Relaxed structures: P-3m1 SrZn2As2(10-11) on Amm2 BaTiO3(100)

2 cells of SrZn2As2(10-11) on 4 of BaTiO3(100), with [1-210] along [011]; the film is strained by −1.0% and −4.5% in the plane and +1.4% along its normal. The learned potential PET-MAD placed the film on the substrate, for up to three pairs of terminations. DFT then relaxed up to 6 Å on each side of the interface, with the rest of the substrate held and the rest of the film rigid, and the same atoms of each slab alone.

The interface (28 As, 20 Ba, 60 O, 14 Sr, 20 Ti and 28 Zn atoms), relaxed in r2SCAN+rVV10:
170
Lattice="4.0134 0 0 0.0423 16.0535 0 0 0 53.76" pbc="T T F"
O 2.067 2.065 6.535
O 2.078 6.078 6.535
O 2.089 10.091 6.535
O 2.099 14.105 6.535
Ba 0.015 4.011 6.583
Ba 0.026 8.024 6.583
Ba 0.036 12.038 6.583
Ba 0.047 16.051 6.583
O 2.048 0.068 8.442
O 0.071 2.046 8.442
Ti 1.984 1.973 8.427
O 2.058 4.082 8.442
Ti 1.995 5.986 8.427
O 0.082 6.06 8.442
O 2.069 8.095 8.442
Ti 2.005 10 8.427
O 0.092 10.073 8.442
O 2.079 12.108 8.442
Ti 2.016 14.013 8.427
O 0.103 14.087 8.442
Ba 0.006 0.003 10.479
O 2.067 2.062 10.47
Ba 0.017 4.017 10.479
O 2.077 6.075 10.47
Ba 0.027 8.03 10.479
O 2.088 10.089 10.47
Ba 0.038 12.043 10.479
O 2.098 14.102 10.47
O 2.056 0.081 12.44
Ti 1.97 1.965 12.44
O 0.087 2.055 12.44
O 2.066 4.095 12.44
Ti 1.981 5.979 12.44
O 0.097 6.069 12.44
O 2.077 8.108 12.44
Ti 1.992 9.992 12.44
O 0.108 10.082 12.44
O 2.087 12.122 12.44
Ti 2.002 14.005 12.44
O 0.119 14.095 12.44
Ba 0.005 0.005 14.426
O 2.067 2.062 14.426
Ba 0.016 4.019 14.426
O 2.078 6.075 14.426
Ba 0.026 8.032 14.426
O 2.088 10.088 14.426
Ba 0.037 12.045 14.426
O 2.099 14.102 14.426
O 2.056 0.081 16.412
Ti 1.97 1.965 16.412
O 0.087 2.055 16.412
O 2.066 4.095 16.412
Ti 1.981 5.979 16.412
O 0.097 6.069 16.412
O 2.077 8.108 16.412
Ti 1.992 9.992 16.412
O 0.108 10.082 16.412
O 2.087 12.122 16.412
Ti 2.002 14.005 16.412
O 0.119 14.095 16.412
Ba 0.005 0.005 18.398
O 2.067 2.062 18.398
Ba 0.016 4.019 18.398
O 2.078 6.075 18.398
Ba 0.026 8.032 18.398
O 2.088 10.088 18.398
Ba 0.037 12.045 18.398
O 2.099 14.102 18.398
O 2.096 0.084 20.386
Ti 1.995 1.976 20.37
O 0.133 2.058 20.392
O 2.074 4.091 20.391
Ti 1.945 5.988 20.361
O 0.077 6.065 20.373
O 2.05 8.11 20.38
Ti 1.951 10 20.372
O 0.083 10.09 20.384
O 2.095 12.117 20.401
Ti 2.02 14.013 20.361
O 0.17 14.095 20.39
Ba 0.109 0.061 22.381
O 2.177 2.024 22.403
Ba 0.019 4.038 22.368
O 1.978 6.057 22.355
Ba 3.947 8.08 22.381
O 1.96 10.037 22.402
Ba 0.052 12.057 22.392
O 2.237 14.096 22.361
Ti 1.768 6.097 24.271
O 3.946 6.083 24.255
O 1.98 12.011 24.334
Ti 2.175 14.147 24.269
O 0.335 14.151 24.301
O 0.309 1.937 24.43
Ti 2.1 2.154 24.364
O 2.179 4.009 24.352
O 3.825 9.942 24.428
Ti 2.026 10.17 24.364
O 1.889 7.953 24.477
O 2.313 16.011 24.49
Zn 3.255 4.381 26.314
Sr 3.58 7.963 26.292
Zn 0.875 12.395 26.337
Sr 0.54 16.015 26.278
As 2.832 13.653 26.944
As 1.302 5.628 26.985
As 2.704 2.129 27.181
As 1.4 10.137 27.175
Zn 0.827 3.299 28.101
Zn 3.275 11.315 28.094
Zn 1.179 6.061 29.392
Zn 2.969 14.094 29.361
As 3.172 7.245 30.061
As 0.977 15.268 30.054
Sr 2.956 1.45 30.239
Sr 1.153 9.479 30.242
As 0.984 3.753 30.546
As 3.129 11.786 30.537
Zn 3.051 5.013 31.299
Zn 1.065 13.04 31.299
Zn 3.069 7.62 32.546
Zn 1.083 15.647 32.546
As 3.05 0.823 33.327
As 1.065 8.85 33.327
Sr 1.046 3.11 33.569
Sr 3.073 11.137 33.569
As 3.055 5.4 33.817
As 1.069 13.427 33.817
Zn 1.048 6.629 34.596
Zn 3.076 14.656 34.596
Zn 3.052 1.21 35.843
Zn 1.066 9.237 35.843
As 1.048 2.44 36.624
As 3.076 10.467 36.624
Sr 3.056 4.726 36.867
Sr 1.071 12.753 36.867
As 1.052 7.016 37.114
As 3.08 15.043 37.114
Zn 1.032 0.219 37.894
Zn 3.059 8.246 37.894
Zn 1.049 2.827 39.141
Zn 3.077 10.854 39.141
As 3.059 4.056 39.922
As 1.073 12.083 39.922
Sr 1.054 6.343 40.164
Sr 3.082 14.37 40.164
As 1.035 0.606 40.412
As 3.063 8.633 40.412
Zn 3.042 1.836 41.192
Zn 1.057 9.863 41.192
Zn 3.06 4.443 42.438
Zn 1.075 12.47 42.438
As 1.053 5.68 43.173
As 3.081 13.707 43.173
Sr 3.06 7.977 43.434
Sr 1.075 16.004 43.434
As 3.043 2.231 43.724
As 1.058 10.258 43.724
Zn 1.039 3.47 44.498
Zn 3.067 11.497 44.498
Zn 1.051 6.224 45.602
Zn 3.079 14.25 45.602
As 3.059 7.371 46.54
As 1.074 15.398 46.54
Sr 3.041 1.587 46.793
Sr 1.055 9.614 46.793
As 1.039 3.831 47.037
As 3.067 11.858 47.037
Zn 3.047 5.093 47.213
Zn 1.062 13.12 47.213

The strained slab of P-3m1 SrZn2As2(10-11) alone (28 As, 14 Sr and 28 Zn atoms), relaxed in r2SCAN+rVV10:
70
Lattice="4.0134 0 0 0.0423 16.0535 0 0 0 34.56" pbc="T T F"
Zn 3.057 4.347 6.968
Zn 1.072 12.374 6.968
As 1.052 5.604 7.094
As 3.08 13.631 7.094
Sr 3.062 7.832 7.377
Sr 1.077 15.859 7.377
As 3.045 2.059 7.606
As 1.06 10.085 7.606
Zn 1.04 3.183 8.532
Zn 3.068 11.21 8.532
Zn 1.055 5.974 9.627
Zn 3.083 14.001 9.627
As 3.063 7.187 10.434
As 1.078 15.214 10.434
Sr 3.045 1.445 10.711
Sr 1.06 9.472 10.711
As 1.041 3.759 10.958
As 3.069 11.785 10.958
Zn 3.048 4.977 11.713
Zn 1.063 13.004 11.713
Zn 3.066 7.585 12.96
Zn 1.081 15.612 12.96
As 3.048 0.788 13.741
As 1.062 8.815 13.741
Sr 1.043 3.074 13.984
Sr 3.071 11.101 13.984
As 3.052 5.364 14.231
As 1.067 13.391 14.231
Zn 1.046 6.594 15.011
Zn 3.074 14.621 15.011
Zn 3.049 1.175 16.258
Zn 1.064 9.201 16.258
As 1.046 2.404 17.038
As 3.073 10.431 17.038
Sr 3.054 4.691 17.281
Sr 1.068 12.718 17.281
As 1.05 6.981 17.529
As 3.077 15.008 17.529
Zn 1.029 0.184 18.308
Zn 3.057 8.21 18.308
Zn 1.047 2.791 19.555
Zn 3.075 10.818 19.555
As 3.056 4.021 20.336
As 1.071 12.048 20.336
Sr 1.052 6.307 20.579
Sr 3.079 14.334 20.579
As 1.033 0.571 20.826
As 3.061 8.597 20.826
Zn 3.04 1.8 21.606
Zn 1.054 9.827 21.606
Zn 3.058 4.408 22.852
Zn 1.072 12.434 22.852
As 1.051 5.644 23.588
As 3.079 13.671 23.588
Sr 3.058 7.941 23.848
Sr 1.072 15.968 23.848
As 3.041 2.195 24.138
As 1.055 10.222 24.138
Zn 1.037 3.435 24.913
Zn 3.065 11.461 24.913
Zn 1.049 6.188 26.016
Zn 3.077 14.215 26.016
As 3.057 7.336 26.955
As 1.071 15.363 26.955
Sr 3.038 1.552 27.207
Sr 1.053 9.578 27.207
As 1.036 3.795 27.452
As 3.064 11.822 27.452
Zn 3.045 5.058 27.627
Zn 1.059 13.084 27.627

The interface (28 As, 20 Ba, 60 O, 14 Sr, 20 Ti and 28 Zn atoms), relaxed in r2SCAN+rVV10:
170
Lattice="4.0134 0 0 0.0423 16.0535 0 0 0 56" pbc="T T F"
O 2.101 0.146 7.473
O 0.157 2.097 7.471
O 2.112 4.159 7.473
O 0.167 6.111 7.471
O 2.122 8.173 7.473
O 0.178 10.124 7.471
O 2.133 12.186 7.473
O 0.189 14.138 7.471
Ti 1.956 1.95 7.592
Ti 1.967 5.963 7.592
Ti 1.977 9.977 7.592
Ti 1.988 13.99 7.592
Ba 0.008 0.006 9.389
Ba 0.019 4.019 9.389
Ba 0.029 8.033 9.389
Ba 0.04 12.046 9.389
O 2.075 2.068 9.471
O 2.085 6.081 9.471
O 2.096 10.095 9.471
O 2.106 14.108 9.471
O 2.066 0.1 11.458
Ti 1.951 1.947 11.474
O 0.108 2.064 11.458
O 2.077 4.114 11.458
Ti 1.962 5.961 11.474
O 0.118 6.078 11.458
O 2.088 8.127 11.458
Ti 1.972 9.974 11.474
O 0.129 10.091 11.458
O 2.098 12.14 11.458
Ti 1.983 13.988 11.474
O 0.14 14.105 11.458
Ba 0.005 0.005 13.439
O 2.067 2.062 13.439
Ba 0.016 4.019 13.439
O 2.078 6.075 13.439
Ba 0.026 8.032 13.439
O 2.088 10.088 13.439
Ba 0.037 12.045 13.439
O 2.099 14.102 13.439
O 2.056 0.081 15.425
Ti 1.97 1.965 15.425
O 0.087 2.055 15.425
O 2.066 4.095 15.425
Ti 1.981 5.979 15.425
O 0.097 6.069 15.425
O 2.077 8.108 15.425
Ti 1.992 9.992 15.425
O 0.108 10.082 15.425
O 2.087 12.122 15.425
Ti 2.002 14.005 15.425
O 0.119 14.095 15.425
Ba 0.005 0.005 17.41
O 2.067 2.062 17.41
Ba 0.016 4.019 17.41
O 2.078 6.075 17.41
Ba 0.026 8.032 17.41
O 2.088 10.088 17.41
Ba 0.037 12.045 17.41
O 2.099 14.102 17.41
O 2.056 0.081 19.396
Ti 1.97 1.965 19.396
O 0.087 2.055 19.396
O 2.066 4.095 19.396
Ti 1.981 5.979 19.396
O 0.097 6.069 19.396
O 2.077 8.108 19.396
Ti 1.992 9.992 19.396
O 0.108 10.082 19.396
O 2.087 12.122 19.396
Ti 2.002 14.005 19.396
O 0.119 14.095 19.396
O 2.1 2.069 21.387
Ba 0.028 4.036 21.363
O 2.058 6.07 21.362
Ba 4.023 8.018 21.357
O 2.052 10.095 21.386
Ba 4.043 12.059 21.36
O 2.116 14.095 21.361
Ba 0.069 16.044 21.357
O 2.026 8.115 23.349
O 2.091 0.087 23.35
Ti 2.034 1.987 23.369
O 0.147 2.062 23.385
O 2.083 4.079 23.393
O 0.051 6.037 23.363
Ti 1.984 5.968 23.417
Ti 1.937 10.017 23.368
O 0.039 10.086 23.376
O 2.068 12.092 23.389
Ti 2.036 13.986 23.415
O 0.141 14.06 23.362
Ba 3.95 8.029 25.168
Ba 0.153 16.05 25.169
Ba 0.077 4.018 25.314
O 1.983 6.098 25.316
Ba 3.996 12.03 25.325
O 2.182 14.119 25.303
O 2.211 2.06 25.358
O 1.939 10.086 25.361
Zn 2.593 1.882 27.408
Zn 1.547 9.902 27.407
As 0.695 0.651 28.231
As 3.448 8.678 28.236
Sr 1.36 6.376 28.287
Sr 2.821 14.406 28.315
As 3.157 4.04 28.568
As 1.012 12.071 28.562
Zn 1.098 2.903 29.495
Zn 3.069 10.932 29.492
Zn 0.934 0.199 30.683
Zn 3.206 8.223 30.686
As 1.174 6.99 31.416
As 3.006 15.017 31.419
Sr 3.132 4.71 31.662
Sr 1.043 12.735 31.664
As 1.096 2.421 31.952
As 3.075 10.45 31.951
Zn 3.078 1.185 32.696
Zn 1.093 9.212 32.696
Zn 1.075 6.604 33.942
Zn 3.103 14.631 33.942
As 3.079 5.375 34.723
As 1.093 13.401 34.723
Sr 1.07 3.088 34.966
Sr 3.098 11.115 34.966
As 3.075 0.798 35.213
As 1.089 8.825 35.213
Zn 3.095 7.595 35.993
Zn 1.109 15.622 35.993
Zn 3.077 4.988 37.24
Zn 1.092 13.014 37.24
As 1.068 3.758 38.021
As 3.096 11.785 38.021
Sr 3.073 1.471 38.263
Sr 1.087 9.498 38.263
As 3.091 7.208 38.511
As 1.106 15.235 38.511
Zn 1.084 5.979 39.291
Zn 3.112 14.005 39.291
Zn 1.066 3.371 40.537
Zn 3.094 11.398 40.537
As 3.07 2.141 41.318
As 1.085 10.168 41.318
Sr 3.089 7.882 41.561
Sr 1.104 15.908 41.561
As 1.081 5.592 41.808
As 3.108 13.618 41.808
Zn 3.087 4.362 42.588
Zn 1.101 12.389 42.588
Zn 3.069 1.754 43.835
Zn 1.083 9.781 43.835
As 1.062 0.518 44.57
As 3.09 8.545 44.57
Sr 1.083 6.247 44.831
Sr 3.111 14.274 44.831
As 3.086 3.967 45.12
As 1.1 11.994 45.12
Zn 1.076 2.728 45.895
Zn 3.104 10.755 45.895
Zn 3.092 8.001 46.998
Zn 1.107 16.028 46.998
As 1.084 6.853 47.937
As 3.112 14.88 47.937
Sr 3.088 4.611 48.19
Sr 1.103 12.637 48.19
As 1.077 2.367 48.434
As 3.105 10.394 48.434
Zn 3.082 1.105 48.61
Zn 1.096 9.131 48.61
